Relaxed structures: In0.3125Ga0.6875As0.1875Sb0.8125/In0.5625Al0.4375As on GaSb(001)

Each layer is strained to the substrate's lattice, and an alloy is one quasirandom cell.

A superlattice of the two layers (Al11As28Ga15In22Sb20), relaxed in r2SCAN:
96
Lattice="8.6394 0 0 0 8.6394 0 0 0 35.5916" pbc="T T T"
In 0.025 8.615 0.711
In 4.394 4.355 0.847
Ga 8.571 4.365 0.816
In 4.286 8.604 0.772
As 6.588 4.423 2.309
Sb 2.064 4.318 2.412
Sb 6.496 8.541 2.398
Sb 2.137 0.016 2.536
In 6.522 2.274 3.845
Ga 6.51 6.363 3.833
Ga 2.127 2.213 4.018
Ga 2.141 6.439 3.982
Sb 4.38 6.424 5.408
Sb 8.586 6.437 5.45
Sb 4.29 2.2 5.515
Sb 0.035 2.191 5.607
Ga 4.35 8.602 6.933
Ga 4.427 4.346 7.04
Ga 8.618 8.577 6.986
Ga 8.531 4.376 7.09
Sb 2.177 4.428 8.433
As 6.461 4.351 8.501
Sb 2.173 8.519 8.458
Sb 6.475 8.633 8.517
Ga 6.495 2.286 9.907
In 2.124 2.182 10.026
Ga 6.409 6.383 9.981
Ga 2.245 6.439 10.079
As 4.346 6.421 11.393
Sb 4.442 2.194 11.515
Sb 8.625 6.379 11.505
Sb 8.498 2.292 11.626
In 4.346 8.496 12.996
In 4.391 4.443 13.141
Ga 8.538 4.385 13.234
In 8.615 8.614 13.154
Sb 2.084 4.341 14.748
As 6.539 4.45 14.687
Sb 6.423 8.52 14.806
Sb 2.215 8.63 14.803
In 6.447 2.29 16.216
Ga 2.195 2.183 16.294
Ga 6.478 6.349 16.255
Ga 2.172 6.464 16.317
Sb 0.072 2.142 17.824
Sb 4.348 6.35 17.822
Sb 8.619 6.472 17.764
Sb 4.25 2.27 17.931
In 0.002 4.332 19.501
In 4.348 8.595 19.491
In 8.609 8.603 19.544
Al 4.314 4.348 19.551
As 6.393 4.315 20.941
As 2.246 4.426 20.906
As 2.17 8.53 21.01
As 6.465 0.001 21.097
In 2.176 2.195 22.346
Al 6.463 2.208 22.317
Al 2.173 6.438 22.323
Al 6.465 6.43 22.3
As 4.328 6.376 23.604
As 8.63 6.366 23.583
As 4.442 2.254 23.73
As 8.519 2.262 23.701
Al 4.356 4.353 25.044
Al 8.602 4.351 25.042
In 4.361 8.597 25.058
In 8.592 8.598 25.061
As 2.163 4.322 26.277
As 6.476 4.437 26.402
As 2.168 0.004 26.487
As 6.464 8.536 26.617
In 2.189 2.226 27.897
In 6.456 2.223 27.905
In 2.187 6.421 27.892
Al 6.462 6.429 27.899
As 8.533 6.456 29.236
As 4.436 6.367 29.341
As 0.003 2.171 29.354
As 4.322 2.265 29.463
Al 4.361 4.354 30.798
In 8.591 4.352 30.802
In 4.356 8.599 30.822
In 8.604 8.596 30.776
As 2.257 4.441 32.113
As 6.374 4.326 32.273
As 2.137 8.534 32.268
As 6.505 0.002 32.379
In 2.157 2.227 33.568
Al 6.475 2.197 33.607
Al 2.161 6.426 33.565
Al 6.473 6.452 33.602
As 4.303 6.461 34.842
As 0.01 6.352 34.879
As 4.415 2.176 34.951
As 8.538 2.3 34.99
